Relaxed structures from a DFT study of Al on Hf's site in a stack of monoclinic HfO2(001) between Ti3AlC(001) electrodes

They can include metastable forms and reference structures, such as a clean host or a free molecule. Learned potentials proposed many of the starting structures, and made any amorphous part.

A periodic cell (Al25C16Hf59O120Ti56, net moment 1.4 μB), relaxed in r2SCAN:
276
Lattice="11.465 0 0 0.1213 11.555 0 -0.1703 -0.0264 27.0617" pbc="T T T"
Al 5.215 0.093 0.023
Ti 5.569 3.171 0.007
Ti 2.548 6.119 0.045
Al 8.324 8.894 0.018
Al 10.956 0.092 0.077
Al 8.239 3.14 0.215
Al 5.373 5.845 0.227
Al 2.481 8.874 0.162
Ti 6.799 10.295 1.847
Ti 3.868 1.616 1.887
Ti 1.038 1.657 1.863
Ti 1.036 4.503 1.883
Ti 9.681 7.359 1.922
C 2.405 0.179 2.01
C 8.147 0.168 2.039
Ti 6.706 1.597 2.019
Ti 1.029 7.358 2.041
Ti 6.853 7.441 1.996
C 5.368 8.827 1.999
C 11.11 8.83 2.01
Ti 9.647 10.245 1.995
Ti 3.967 10.291 2.017
Ti 9.623 1.59 2.057
C 5.316 3.057 2.115
C 11.051 3.056 2.051
Ti 3.854 4.453 2.053
Ti 9.668 4.529 2.11
C 2.479 5.941 2.11
C 8.219 5.944 2.058
Ti 3.946 7.365 2.137
Ti 1.06 10.306 2.075
Ti 6.757 4.519 2.236
Ti 8.038 0.124 4.118
Al 11.011 0.197 4.106
Ti 2.473 0.279 4.124
Al 2.443 3.055 4.145
Ti 11.145 3.114 4.148
Al 2.501 8.85 4.128
Al 8.227 8.848 4.105
Ti 11.036 8.769 4.12
Ti 5.445 8.944 4.113
Al 5.261 0.181 4.151
Ti 5.225 2.958 4.214
Al 8.178 3.041 4.171
Ti 2.388 5.86 4.184
Al 5.326 5.959 4.181
Ti 8.279 6.037 4.162
Al 11.08 5.951 4.164
Ti 1.049 10.325 6.098
C 2.397 0.189 6.25
C 8.135 0.186 6.199
Ti 9.617 1.597 6.162
Ti 6.734 4.519 6.202
Ti 3.914 7.421 6.17
Ti 6.839 7.474 6.244
C 5.358 8.862 6.197
C 11.088 8.86 6.238
Ti 9.608 10.233 6.151
Ti 1.056 1.693 6.28
C 5.306 3.06 6.334
C 11.042 3.08 6.251
Ti 3.807 4.454 6.295
Ti 9.633 4.532 6.265
C 2.468 5.973 6.283
C 8.187 5.968 6.255
Ti 1.023 7.399 6.307
Ti 3.965 10.336 6.274
Ti 6.699 1.598 6.392
Ti 1 4.545 6.423
Ti 9.657 7.398 6.354
Ti 6.773 10.328 6.382
Ti 3.867 1.6 6.491
Al 10.932 0.108 8.077
Al 8.271 3.089 8.097
Al 5.311 5.966 8.07
Al 2.483 8.987 8.096
Al 11.003 5.944 8.235
Ti 8.214 0.183 8.321
Ti 5.343 8.66 8.282
Al 8.313 8.936 8.349
Al 5.22 0.094 8.406
Ti 2.177 0.155 8.391
Ti 10.941 2.738 8.369
Al 2.393 3.15 8.369
Ti 5.202 3.355 8.431
Ti 8.061 5.839 8.374
Ti 2.574 6.266 8.403
Ti 11.172 8.988 8.378
O 9.389 3.15 9.68
O 3.517 3.301 9.918
O 10.469 5.837 9.984
O 5.73 8.247 10.141
O 7.983 0.883 10.176
O 2.134 0.795 10.251
O 11.255 8.742 10.339
O 5.186 11.448 10.311
O 7.458 4.731 10.354
O 2.532 6.717 10.424
Al 0.481 1.254 10.838
Hf 10.892 4.074 10.944
Hf 6.431 6.417 10.885
Hf 3.962 1.537 10.978
Hf 1.829 8.564 10.965
Hf 7.826 2.819 11.146
Hf 8.998 10.954 11.07
Hf 3.18 4.955 11.258
Hf 10.192 7.335 11.358
Hf 5.527 9.763 11.413
O 5.816 2.447 11.476
O 10.61 0.206 11.559
O 8.177 7.149 11.626
O 1.217 4.625 11.691
O 3.585 9.35 11.669
O 5.102 5.356 12.076
O 7.497 10.011 12.185
O 9.679 3.081 12.266
O 0.596 7.5 12.367
O 3.533 3.193 12.521
O 3.181 0.698 12.602
O 10.409 5.546 12.595
O 5.915 7.796 12.639
O 1.384 9.936 12.602
O 8.314 0.832 12.664
O 0.656 1.725 12.742
O 9.772 8.668 12.937
O 7.414 3.817 13.012
O 2.889 6.022 13.124
O 5.275 10.594 13.284
Hf 5.437 3.452 13.402
Hf 10.206 1.192 13.455
Hf 0.886 5.739 13.545
Hf 7.777 8.132 13.493
Hf 3.167 10.392 13.544
Hf 2.303 2.12 13.909
Hf 9.134 4.475 13.906
Hf 4.594 6.784 13.91
Hf 0.089 9.085 13.917
Hf 7.03 11.451 13.941
O 5.889 1.655 14.229
O 1.363 3.937 14.327
O 8.27 6.331 14.283
O 3.639 8.534 14.311
O 10.678 10.954 14.302
O 10.072 2.796 14.846
O 5.506 5.08 14.807
O 0.955 7.378 14.939
O 7.873 9.728 14.873
O 3.151 0.426 15.042
O 3.96 3.025 15.139
O 8.535 0.722 15.221
O 10.859 5.334 15.184
O 6.313 7.677 15.2
O 1.72 9.948 15.221
O 1.112 1.775 15.653
O 8.112 4.184 15.71
O 10.419 8.764 15.707
O 3.619 6.487 15.804
O 6.018 11.172 15.831
Hf 4.843 1.346 16.123
Hf 0.296 3.643 16.109
Hf 7.194 5.996 16.12
Hf 9.547 10.603 16.122
Hf 2.644 8.269 16.156
Hf 8.592 2.364 16.519
Hf 4.027 4.644 16.526
Hf 1.694 0.031 16.585
Hf 10.933 6.982 16.555
Hf 6.372 9.313 16.552
O 6.578 2.121 16.891
O 2.022 4.366 16.914
O 4.363 9.06 16.912
O 8.921 6.648 16.97
O 11.266 11.25 16.968
O 10.468 2.646 17.475
O 5.915 4.972 17.495
O 1.359 7.262 17.539
O 8.27 9.592 17.521
O 3.598 0.337 17.577
O 8.876 0.507 17.795
O 4.302 2.792 17.764
O 11.225 5.121 17.805
O 6.659 7.433 17.806
O 2.106 9.728 17.857
O 1.311 1.101 18.375
O 8.212 3.445 18.351
O 3.664 5.637 18.425
O 10.558 8.056 18.37
O 6.003 10.274 18.436
Hf 10.763 0.786 18.743
Hf 6.208 3.109 18.717
Hf 1.653 5.397 18.758
Hf 8.546 7.735 18.777
Hf 3.999 10.032 18.791
Hf 3.056 1.77 19.18
Hf 9.926 4.136 19.154
Hf 5.386 6.421 19.178
Hf 0.814 8.71 19.202
Hf 7.735 11.04 19.173
O 6.673 1.297 19.53
O 2.059 3.544 19.525
O 4.384 8.183 19.543
O 11.412 10.552 19.633
O 9.099 5.989 19.685
O 10.806 2.458 20.05
O 1.705 7.036 20.14
O 3.935 0.096 20.164
O 6.315 4.738 20.16
O 8.623 9.366 20.163
O 4.731 2.702 20.346
O 9.297 0.366 20.381
O 7.058 7.317 20.415
O 0.178 4.986 20.454
O 2.503 9.602 20.552
O 8.825 3.815 20.955
O 11.179 8.378 21.02
O 6.689 10.775 21.017
O 1.98 1.435 21.068
O 4.394 6.132 21.056
Hf 5.573 0.977 21.334
Hf 1.044 3.268 21.34
Hf 7.952 5.622 21.438
Hf 3.441 7.907 21.431
Hf 10.327 10.249 21.407
Hf 9.266 2.013 21.718
Hf 4.887 4.29 21.789
Hf 0.261 6.605 21.821
Hf 7.136 8.964 21.825
Hf 2.498 11.189 21.921
O 2.84 3.896 22.141
O 7.311 1.616 22.233
O 5.119 8.714 22.212
O 0.539 10.864 22.398
O 11.15 2.282 22.538
O 9.75 5.93 22.531
O 2.13 6.847 22.676
O 4.263 0.02 22.785
O 6.702 4.616 22.842
O 9.089 9.203 22.781
O 5.068 2.427 22.892
O 9.587 0.206 22.957
O 7.445 7.175 22.965
O 0.584 4.71 23.122
O 2.868 9.334 23.302
O 8.876 3.124 23.584
O 11.339 7.733 23.619
O 4.45 5.301 23.662
O 6.805 10.059 23.68
O 1.957 0.71 23.872
Hf 2.512 4.871 23.932
Hf -0.048 0.818 23.971
Hf 6.983 2.541 24.086
Hf 9.322 7.362 24.068
Hf 4.82 9.804 24.107
Hf 10.365 4.238 24.25
Hf 3.784 1.597 24.313
Hf 6.122 6.205 24.423
Hf 8.658 10.665 24.386
Hf 1.623 8.145 24.487
O 5.307 7.992 24.881
O 7.613 0.807 24.967
O 2.649 3.204 25.041
O 11.158 2.559 25.081
O 8.108 6.054 25.066
O 2.228 6.392 25.179
O 5.346 2.42 25.31
O 10.59 11.226 25.338
O 9.066 8.862 25.438
O 4.312 11.48 25.41
Al 10.829 5.849 26.916
Ti 5.122 8.539 26.915
Ti 7.867 0.405 26.996
Ti 10.841 3.042 26.967
Al 2.371 3.071 26.967
Ti 7.906 5.74 26.996
Ti 10.961 8.793 26.961
Ti 2.463 11.511 26.974

A periodic cell (Al25C16Hf59O120Ti56, net moment 1.2 μB), relaxed in r2SCAN:
276
Lattice="11.465 0 0 0.1213 11.555 0 -0.1703 -0.0264 27.0617" pbc="T T T"
Al 5.19 0.079 0.031
Ti 5.547 3.157 0.015
Ti 2.524 6.11 0.044
Al 8.308 8.883 0.014
Al 10.934 0.075 0.076
Al 8.216 3.126 0.217
Al 5.354 5.833 0.223
Al 2.464 8.86 0.172
Ti 6.788 10.265 1.843
Ti 1 1.626 1.862
Ti 3.827 1.617 1.892
Ti 1.03 4.469 1.878
Ti 9.644 7.359 1.921
C 2.381 0.165 2.028
C 8.123 0.151 2.036
Ti 6.663 1.565 2.017
C 11.026 3.04 2.036
Ti 0.992 7.327 2.045
Ti 6.819 7.416 1.999
C 5.344 8.811 2.001
C 11.089 8.815 2.01
Ti 9.636 10.241 1.995
Ti 3.956 10.29 2.024
Ti 9.584 1.587 2.061
C 5.29 3.041 2.123
Ti 3.841 4.448 2.051
Ti 9.656 4.527 2.103
C 2.456 5.926 2.107
C 8.195 5.93 2.057
Ti 3.913 7.36 2.145
Ti 1.05 10.279 2.081
Ti 6.742 4.495 2.236
Ti 8.001 0.1 4.113
Al 10.988 0.174 4.105
Ti 2.449 0.266 4.144
Ti 11.117 3.094 4.125
Ti 11.003 8.748 4.119
Al 2.476 8.835 4.128
Al 8.201 8.83 4.104
Ti 5.424 8.932 4.113
Al 5.234 0.167 4.155
Ti 5.183 2.94 4.224
Al 2.414 3.036 4.155
Al 8.143 3.03 4.16
Ti 2.371 5.828 4.178
Al 5.303 5.935 4.181
Al 11.057 5.929 4.157
Ti 8.257 6.022 4.162
Ti 9.541 1.603 6.123
Ti 3.877 7.412 6.15
Ti 9.594 10.229 6.143
Ti 1.045 10.282 6.111
C 8.098 0.164 6.193
C 11.006 3.053 6.201
Ti 6.719 4.48 6.199
Ti 6.797 7.442 6.245
C 5.327 8.844 6.194
C 11.062 8.841 6.234
C 2.366 0.171 6.282
Ti 0.98 1.628 6.278
C 5.269 3.039 6.345
Ti 3.793 4.452 6.322
Ti 9.627 4.539 6.258
C 2.438 5.95 6.278
C 8.158 5.947 6.253
Ti 0.97 7.352 6.276
Ti 3.973 10.355 6.282
Ti 6.626 1.546 6.387
Ti 1.012 4.479 6.424
Ti 9.605 7.401 6.362
Ti 6.773 10.275 6.38
Ti 3.772 1.639 6.55
Al 2.461 8.93 8.041
Al 10.907 0.097 8.062
Al 8.24 3.056 8.084
Al 5.293 5.957 8.076
Al 11.013 5.942 8.213
Ti 8.201 0.176 8.307
Ti 10.896 2.797 8.271
Ti 5.305 8.652 8.277
Ti 2.143 0.027 8.419
Al 5.185 0.088 8.413
Ti 5.178 3.353 8.439
Ti 8.021 5.805 8.37
Ti 2.547 6.254 8.379
Al 8.289 8.926 8.363
Ti 11.153 8.994 8.369
Al 2.203 3.056 8.577
O 9.45 3.11 9.737
O 0.72 3.036 9.792
O 3.529 3.358 9.96
O 10.626 5.796 10.011
O 5.701 8.231 10.144
O 7.984 0.9 10.161
O 11.277 8.697 10.326
O 5.176 11.441 10.329
O 7.52 4.749 10.363
O 2.543 6.704 10.413
Hf 4.02 1.575 10.939
Hf 6.468 6.417 10.876
Hf 1.859 8.579 10.862
Hf 10.977 4.046 10.982
Hf 8.98 10.958 11.05
Hf 7.877 2.818 11.145
Hf 3.213 4.988 11.294
O 5.832 2.477 11.444
Hf 10.234 7.314 11.361
Hf 5.524 9.745 11.405
Al 0.979 0.237 11.516
O 10.586 0.112 11.642
O 8.211 7.169 11.618
O 3.569 9.322 11.716
O 1.273 4.678 11.791
O 5.142 5.366 12.097
O 7.483 10.021 12.193
O 9.745 3.057 12.316
O 2.951 0.653 12.388
O 0.658 7.58 12.408
O 3.574 3.157 12.55
O 1.326 10.165 12.525
O 8.264 0.869 12.64
O 10.454 5.558 12.611
O 5.941 7.822 12.646
O 0.658 1.519 12.918
O 9.799 8.657 12.943
O 7.458 3.814 13.018
O 2.938 6.033 13.173
O 5.242 10.682 13.245
Hf 5.475 3.481 13.409
Hf 10.132 1.193 13.486
Hf 7.811 8.141 13.491
Hf 0.925 5.775 13.571
Hf 3.206 10.401 13.552
Hf 2.316 2.154 13.925
Hf 9.172 4.486 13.92
Hf 4.639 6.809 13.93
Hf 0.093 9.111 13.925
Hf 7.027 11.464 13.93
O 5.897 1.674 14.22
O 1.354 3.929 14.329
O 8.289 6.337 14.282
O 3.658 8.561 14.316
O 10.665 10.947 14.324
O 5.54 5.099 14.818
O 10.1 2.804 14.885
O 7.884 9.749 14.866
O 3.188 0.464 14.961
O 0.982 7.416 14.967
O 8.554 0.745 15.198
O 3.988 3.057 15.156
O 10.889 5.358 15.194
O 6.339 7.693 15.205
O 1.746 9.978 15.185
O 1.207 1.831 15.737
O 8.141 4.2 15.719
O 10.435 8.774 15.692
O 3.662 6.522 15.829
O 6.021 11.184 15.812
Hf 4.867 1.375 16.123
Hf 0.314 3.664 16.138
Hf 7.217 6.01 16.128
Hf 9.559 10.617 16.125
Hf 2.657 8.286 16.166
Hf 8.616 2.382 16.534
Hf 4.05 4.668 16.541
Hf 1.711 0.051 16.58
Hf 10.955 6.997 16.569
Hf 6.39 9.33 16.555
O 6.597 2.134 16.888
O 2.042 4.417 16.908
O 4.381 9.083 16.906
O 8.943 6.664 16.971
O 11.288 11.27 16.959
O 3.61 0.354 17.543
O 10.492 2.658 17.494
O 5.94 4.987 17.504
O 8.286 9.604 17.52
O 1.381 7.274 17.553
O 8.892 0.517 17.785
O 4.322 2.807 17.769
O 11.241 5.134 17.813
O 6.677 7.448 17.808
O 2.12 9.738 17.842
O 1.331 1.073 18.398
O 8.23 3.455 18.355
O 3.686 5.638 18.445
O 10.575 8.075 18.369
O 6.017 10.295 18.429
Hf 6.224 3.122 18.727
Hf 10.78 0.793 18.752
Hf 1.673 5.41 18.771
Hf 8.562 7.745 18.784
Hf 4.014 10.042 18.787
Hf 3.07 1.781 19.179
Hf 9.943 4.146 19.169
Hf 5.406 6.435 19.189
Hf 0.833 8.722 19.212
Hf 7.749 11.052 19.178
O 6.69 1.309 19.529
O 2.06 3.545 19.514
O 4.396 8.196 19.538
O 11.416 10.554 19.63
O 9.113 5.999 19.687
O 3.953 0.107 20.147
O 10.82 2.462 20.057
O 1.721 7.045 20.146
O 6.328 4.745 20.163
O 8.634 9.374 20.163
O 4.744 2.71 20.346
O 9.308 0.374 20.379
O 7.072 7.324 20.415
O 0.192 4.994 20.457
O 2.513 9.613 20.543
O 8.84 3.823 20.959
O 11.192 8.384 21.02
O 6.701 10.783 21.013
O 2.004 1.447 21.072
O 4.415 6.148 21.064
Hf 5.583 0.985 21.338
Hf 1.054 3.272 21.345
Hf 7.962 5.629 21.446
Hf 3.449 7.916 21.436
Hf 10.333 10.254 21.411
Hf 9.274 2.019 21.726
Hf 4.896 4.298 21.795
Hf 0.272 6.611 21.831
Hf 7.147 8.971 21.832
Hf 2.504 11.196 21.923
O 2.847 3.915 22.13
O 7.317 1.625 22.233
O 5.131 8.723 22.206
O 0.547 10.869 22.392
O 11.163 2.281 22.538
O 9.759 5.932 22.532
O 2.141 6.853 22.678
O 4.272 0.023 22.778
O 6.71 4.623 22.842
O 9.101 9.208 22.781
O 5.071 2.432 22.893
O 9.593 0.211 22.956
O 7.454 7.179 22.966
O 0.591 4.712 23.123
O 2.877 9.336 23.294
O 8.882 3.127 23.584
O 11.346 7.736 23.623
O 4.456 5.296 23.667
O 6.813 10.059 23.678
O 1.964 0.704 23.867
Hf 2.518 4.868 23.937
Hf -0.041 0.82 23.977
Hf 6.987 2.544 24.096
Hf 9.33 7.358 24.079
Hf 4.827 9.805 24.106
Hf 3.79 1.591 24.318
Hf 10.368 4.245 24.251
Hf 6.126 6.206 24.427
Hf 8.666 10.667 24.391
Hf 1.632 8.148 24.493
O 5.305 7.991 24.877
O 7.611 0.805 24.963
O 2.644 3.194 25.033
O 11.154 2.556 25.078
O 8.109 6.047 25.065
O 2.223 6.389 25.176
O 5.345 2.424 25.309
O 10.598 11.214 25.33
O 9.059 8.86 25.438
O 4.327 11.472 25.402
Al 10.813 5.838 26.921
Ti 5.098 8.528 26.916
Ti 7.843 0.393 26.996
Ti 10.819 3.031 26.961
Al 2.352 3.055 26.962
Ti 7.889 5.724 26.995
Ti 10.949 8.774 26.964
Ti 2.432 11.497 26.988

A periodic cell (Al25C16Hf59O120Ti56, net moment 0.3 μB), relaxed in r2SCAN:
276
Lattice="11.465 0 0 0.1213 11.555 0 -0.1703 -0.0264 27.0617" pbc="T T T"
Al 5.212 0.078 0.026
Ti 5.577 3.156 0.011
Ti 2.543 6.117 0.047
Al 8.329 8.879 0.019
Al 10.954 0.078 0.073
Al 8.24 3.132 0.23
Al 5.379 5.834 0.224
Al 2.484 8.863 0.173
Ti 1.047 1.653 1.847
Ti 6.799 10.283 1.847
Ti 3.873 1.6 1.885
Ti 1.029 4.503 1.882
Ti 9.691 7.338 1.935
C 2.406 0.168 2.017
C 8.15 0.154 2.035
Ti 6.715 1.591 2.044
C 11.054 3.046 2.048
Ti 3.847 4.435 2.036
Ti 6.866 7.435 1.988
C 5.373 8.813 2.009
C 11.112 8.817 2.023
Ti 9.642 10.221 1.988
Ti 3.963 10.271 2.037
Ti 9.636 1.568 2.062
C 5.318 3.048 2.111
Ti 9.661 4.512 2.133
C 2.481 5.931 2.114
C 8.223 5.934 2.089
Ti 3.962 7.341 2.141
Ti 1.043 7.357 2.062
Ti 1.052 10.304 2.076
Ti 6.75 4.521 2.245
Ti 8.058 0.068 4.113
Al 5.261 0.155 4.136
Al 11.02 0.177 4.102
Ti 2.459 0.291 4.131
Al 2.441 3.049 4.14
Ti 11.164 3.095 4.141
Al 2.502 8.833 4.136
Al 8.234 8.82 4.127
Ti 11.029 8.767 4.132
Ti 5.472 8.902 4.123
Ti 5.189 2.959 4.203
Al 8.187 3.033 4.161
Ti 2.408 5.84 4.19
Al 5.335 5.945 4.188
Al 11.08 5.946 4.179
Ti 8.267 6.04 4.212
Ti 9.63 1.563 6.118
Ti 1.039 10.345 6.11
C 8.148 0.152 6.203
Ti 6.708 1.559 6.221
C 11.04 3.062 6.238
Ti 6.723 4.509 6.188
Ti 3.953 7.373 6.186
C 5.378 8.831 6.212
C 11.096 8.846 6.246
Ti 9.61 10.204 6.179
Ti 3.957 10.28 6.206
C 2.418 0.177 6.266
Ti 1.083 1.71 6.299
C 5.309 3.033 6.316
Ti 3.804 4.436 6.308
Ti 9.618 4.499 6.256
C 2.473 5.966 6.293
Ti 1.056 7.417 6.307
Ti 6.863 7.452 6.324
Ti 0.986 4.559 6.386
C 8.194 5.942 6.356
Ti 9.675 7.365 6.412
Ti 6.766 10.319 6.413
Ti 3.887 1.57 6.519
Al 8.157 2.962 8.031
Al 10.941 0.127 8.081
Al 5.335 5.885 8.144
Al 2.498 9.01 8.101
Al 11.051 5.925 8.248
Ti 8.238 0.244 8.315
Ti 5.322 8.62 8.305
Ti 2.233 0.187 8.381
Ti 10.919 2.809 8.363
Ti 5.23 3.186 8.383
Al 2.272 3.308 8.411
Ti 2.584 6.308 8.409
Al 8.336 8.97 8.401
Ti 11.195 8.999 8.386
Ti 8.183 5.57 8.494
Al 5.448 11.514 8.479
O 4.131 1.36 8.637
O 3.351 3.352 9.924
O 10.446 5.882 9.985
O 5.797 8.264 10.144
O 7.983 0.873 10.197
O 2.046 0.783 10.278
O 11.27 8.771 10.347
O 2.523 6.723 10.426
O 5.236 11.419 10.373
O 7.623 4.83 10.474
Al 0.401 1.274 10.806
Hf 3.893 1.542 10.899
Hf 10.961 4.134 10.926
Hf 6.446 6.43 10.908
Hf 1.832 8.576 10.974
Hf 7.757 2.825 11.063
Hf 8.984 10.935 11.08
Hf 3.208 4.981 11.27
O 5.77 2.517 11.362
Hf 10.193 7.377 11.369
Hf 5.527 9.746 11.454
O 10.594 0.187 11.564
O 8.181 7.236 11.619
O 1.231 4.653 11.701
O 3.586 9.337 11.683
O 9.632 3.114 12.107
O 5.12 5.368 12.092
O 7.493 10.018 12.222
O 0.601 7.521 12.376
O 3.526 3.204 12.505
O 3.181 0.705 12.579
O 10.408 5.577 12.6
O 5.917 7.794 12.649
O 1.385 9.955 12.606
O 8.303 0.832 12.669
O 0.622 1.779 12.7
O 7.387 3.785 13
O 9.78 8.698 12.955
O 2.892 6.039 13.137
O 5.269 10.584 13.318
Hf 10.19 1.201 13.43
Hf 5.416 3.465 13.397
Hf 7.781 8.154 13.505
Hf 3.166 10.413 13.547
Hf 0.879 5.764 13.56
Hf 9.101 4.481 13.844
Hf 2.286 2.129 13.875
Hf 4.589 6.801 13.928
Hf 0.095 9.113 13.927
Hf 7.024 11.463 13.947
O 5.865 1.658 14.2
O 1.364 3.954 14.316
O 8.25 6.331 14.259
O 3.631 8.547 14.321
O 10.681 10.986 14.307
O 10.056 2.825 14.776
O 5.494 5.081 14.808
O 0.955 7.399 14.947
O 7.872 9.743 14.89
O 3.141 0.448 15.031
O 3.945 3.037 15.127
O 8.527 0.739 15.222
O 10.861 5.354 15.18
O 6.313 7.688 15.206
O 1.719 9.967 15.224
O 1.09 1.783 15.621
O 8.112 4.199 15.683
O 10.419 8.785 15.713
O 3.619 6.503 15.818
O 6.018 11.194 15.843
Hf 4.829 1.36 16.113
Hf 0.289 3.659 16.088
Hf 7.193 6.002 16.115
Hf 9.54 10.623 16.126
Hf 2.64 8.287 16.163
Hf 8.579 2.387 16.498
Hf 4.019 4.651 16.523
Hf 1.684 0.054 16.576
Hf 10.929 6.996 16.555
Hf 6.369 9.328 16.559
O 6.567 2.146 16.874
O 2.01 4.376 16.907
O 4.361 9.077 16.913
O 8.915 6.664 16.961
O 11.263 11.262 16.969
O 10.456 2.659 17.443
O 5.911 4.984 17.49
O 1.355 7.273 17.542
O 8.268 9.606 17.529
O 3.59 0.351 17.569
O 8.87 0.52 17.792
O 4.295 2.804 17.757
O 11.217 5.133 17.801
O 6.655 7.444 17.808
O 2.101 9.742 17.856
O 8.205 3.461 18.336
O 1.303 1.124 18.362
O 3.658 5.64 18.426
O 10.553 8.064 18.373
O 5.999 10.283 18.441
Hf 10.756 0.798 18.737
Hf 6.203 3.12 18.71
Hf 1.646 5.407 18.756
Hf 8.54 7.747 18.777
Hf 3.994 10.043 18.791
Hf 9.917 4.149 19.143
Hf 3.049 1.782 19.175
Hf 5.379 6.43 19.175
Hf 0.81 8.721 19.203
Hf 7.732 11.051 19.173
O 6.668 1.309 19.523
O 2.054 3.555 19.521
O 4.376 8.191 19.541
O 11.406 10.565 19.631
O 9.091 5.998 19.679
O 10.799 2.472 20.035
O 1.701 7.045 20.14
O 3.93 0.108 20.16
O 6.309 4.747 20.155
O 8.619 9.375 20.165
O 4.725 2.711 20.341
O 9.292 0.377 20.378
O 7.054 7.326 20.416
O 0.172 4.996 20.451
O 2.499 9.611 20.551
O 8.818 3.823 20.947
O 11.177 8.389 21.021
O 6.686 10.785 21.018
O 1.972 1.443 21.059
O 4.391 6.141 21.056
Hf 5.567 0.986 21.33
Hf 1.038 3.278 21.334
Hf 7.947 5.63 21.435
Hf 3.436 7.914 21.431
Hf 10.322 10.259 21.405
Hf 9.26 2.023 21.713
Hf 4.883 4.298 21.786
Hf 0.258 6.613 21.82
Hf 7.134 8.972 21.827
Hf 2.493 11.2 21.919
O 2.834 3.905 22.134
O 7.306 1.625 22.23
O 5.116 8.721 22.211
O 0.536 10.873 22.395
O 11.145 2.287 22.528
O 9.746 5.936 22.526
O 2.127 6.851 22.677
O 4.261 0.025 22.783
O 6.698 4.624 22.838
O 9.088 9.21 22.781
O 5.061 2.433 22.891
O 9.581 0.214 22.954
O 7.442 7.18 22.968
O 0.579 4.715 23.121
O 2.864 9.337 23.304
O 8.872 3.133 23.581
O 11.337 7.737 23.622
O 4.446 5.305 23.662
O 6.802 10.063 23.682
O 1.954 0.721 23.86
Hf 2.509 4.872 23.93
Hf -0.052 0.825 23.967
Hf 6.982 2.542 24.084
Hf 9.318 7.364 24.068
Hf 4.817 9.804 24.106
Hf 3.783 1.595 24.315
Hf 10.36 4.246 24.25
Hf 6.122 6.205 24.425
Hf 8.658 10.668 24.387
Hf 1.622 8.144 24.49
O 5.307 7.993 24.883
O 7.613 0.81 24.966
O 2.648 3.205 25.038
O 11.152 2.565 25.078
O 8.107 6.054 25.071
O 2.224 6.389 25.18
O 5.347 2.416 25.309
O 10.591 11.228 25.331
O 9.06 8.86 25.438
O 4.304 11.474 25.411
Al 10.828 5.84 26.927
Ti 5.12 8.532 26.921
Ti 7.862 0.407 26.998
Ti 10.834 3.039 26.966
Al 2.37 3.064 26.961
Ti 7.917 5.73 27.006
Ti 10.971 8.773 26.973
Ti 2.465 11.497 26.979
